Relaxed structures: P-3m1 Ag2F(01-11) on I-42d CuGaTe2(110)

3 cells of Ag2F(01-11) on 1 of CuGaTe2(110), with [10-1-1] along [1-11]; the film is strained by −4.5% and −4.7% in the plane and +6.5% along its normal. The learned potential PET-MAD placed the film on the substrate, for up to three pairs of terminations. DFT then relaxed up to 6 Å on each side of the interface, with the rest of the substrate held and the rest of the film rigid, and the same atoms of each slab alone.

The interface (30 Ag, 11 Cu, 15 F, 11 Ga and 22 Te atoms), relaxed in r2SCAN+rVV10:
89
Lattice="7.338 0 0 -2.427 6.925 0 0 0 48" pbc="T T F"
Te 2.336 6.11 6.764
Te -0.088 2.702 7.047
Ga 6.858 0.208 7.708
Cu 2.103 3.822 7.738
Cu 1.431 6.836 9.059
Te 3.663 2.519 9.21
Ga 6.097 3.525 9.244
Te -1.1 6.148 9.302
Te 2.49 6.083 11.293
Cu 0 0.014 11.353
Te -0.034 2.576 11.408
Ga 2.457 3.441 11.357
Te -1.235 6.019 13.432
Ga 3.669 0 13.481
Te 3.704 2.637 13.53
Cu -1.214 3.462 13.481
Ga 0 0 15.603
Te 0.035 2.637 15.555
Cu 2.455 3.462 15.603
Te 2.434 6.019 15.652
Cu 3.669 0 17.726
Te 3.648 2.557 17.677
Ga -1.214 3.462 17.726
Te -1.178 6.099 17.775
Cu 0 0 19.848
Ga 2.455 3.462 19.848
Te 2.491 6.099 19.799
Te -0.021 2.557 19.897
Te -1.235 6.019 21.922
Ga 3.669 0 21.971
Te 3.704 2.637 22.019
Cu -1.214 3.462 21.971
Te 0.061 2.643 24.007
Ga 0.012 0.002 24.105
Cu 2.48 3.449 24.104
Te 2.442 6.004 24.135
Te 3.714 2.501 26.128
Ga -1.209 3.501 26.131
Cu 1.184 6.874 26.162
Te -1.248 6.125 26.316
Te 0.153 2.663 28.195
Cu 7.141 0.145 28.349
Te 2.391 6.076 28.29
Ga 2.866 3.443 28.4
F 4.401 3.869 29.465
F 2.769 2.021 29.711
F -1.36 6.376 29.883
Ag -0.673 4.126 30.435
Ag 0.937 6.495 30.55
Ag 5.105 1.775 30.601
Ag 0.485 1.581 31.015
Ag 3.752 6.181 30.994
Ag 1.999 3.981 31.163
F 2.345 0.286 32.514
F 5.588 4.875 32.457
F 3.969 2.575 32.826
Ag 6.325 2.653 33.141
Ag 4.694 0.333 33.168
Ag 0.552 4.992 33.297
Ag 0.085 0.134 33.441
Ag 1.689 2.447 33.473
Ag 3.353 4.774 33.466
Ag 1.498 0.869 35.793
F 3.8 0.944 35.796
Ag 6.101 1.021 35.787
Ag 3.135 3.178 35.793
Ag 0.4 3.33 35.787
F 5.437 3.253 35.796
Ag 4.771 5.486 35.793
F -0.264 5.561 35.796
Ag 2.037 5.638 35.787
Ag 0.186 1.761 38.211
Ag 1.823 4.07 38.211
Ag 3.46 6.378 38.211
Ag 2.89 1.581 38.339
Ag 4.527 3.89 38.339
Ag -1.174 6.198 38.339
F 5.22 1.659 38.413
F -0.481 3.968 38.413
F 1.156 6.276 38.413
Ag 7.201 0.267 40.732
Ag 1.5 2.575 40.732
Ag 3.136 4.884 40.732
Ag 2.62 0.042 40.806
Ag 4.257 2.35 40.806
Ag -1.444 4.659 40.806
F 4.912 0.148 41.233
F -0.789 2.457 41.233
F 0.848 4.765 41.233

The strained slab of P-3m1 Ag2F(01-11) alone (30 Ag and 15 F atoms), relaxed in r2SCAN+rVV10:
45
Lattice="7.338 0 0 -2.427 6.925 0 0 0 24" pbc="T T F"
F 2.691 1.736 6.582
F 4.328 4.044 6.582
F -1.373 6.353 6.582
Ag 4.976 1.849 7.03
Ag -0.725 4.158 7.03
Ag 0.912 6.466 7.03
Ag 0.405 1.623 7.12
Ag 2.042 3.931 7.12
Ag 3.679 6.239 7.12
F 2.378 0.224 9.387
F 4.015 2.533 9.387
F -1.686 4.841 9.387
Ag 4.718 0.297 9.462
Ag 6.355 2.605 9.462
Ag 0.654 4.914 9.462
Ag 0.07 0.129 9.592
Ag 1.707 2.438 9.592
Ag 3.344 4.746 9.592
Ag 1.491 0.872 11.994
F 3.793 0.947 11.996
Ag 6.095 1.024 11.988
Ag 3.128 3.18 11.994
Ag 0.394 3.332 11.988
F 5.43 3.255 11.996
Ag 4.765 5.488 11.994
F -0.271 5.564 11.996
Ag 2.031 5.64 11.988
Ag 0.18 1.764 14.412
Ag 1.816 4.072 14.412
Ag 3.454 6.38 14.412
Ag 2.884 1.584 14.54
Ag 4.521 3.892 14.54
Ag -1.18 6.201 14.54
F 5.213 1.662 14.614
F -0.488 3.97 14.614
F 1.149 6.278 14.614
Ag 7.194 0.27 16.933
Ag 1.493 2.578 16.933
Ag 3.13 4.886 16.933
Ag 2.614 0.044 17.007
Ag 4.251 2.353 17.007
Ag -1.45 4.661 17.007
F 4.905 0.151 17.434
F -0.795 2.459 17.434
F 0.842 4.767 17.434
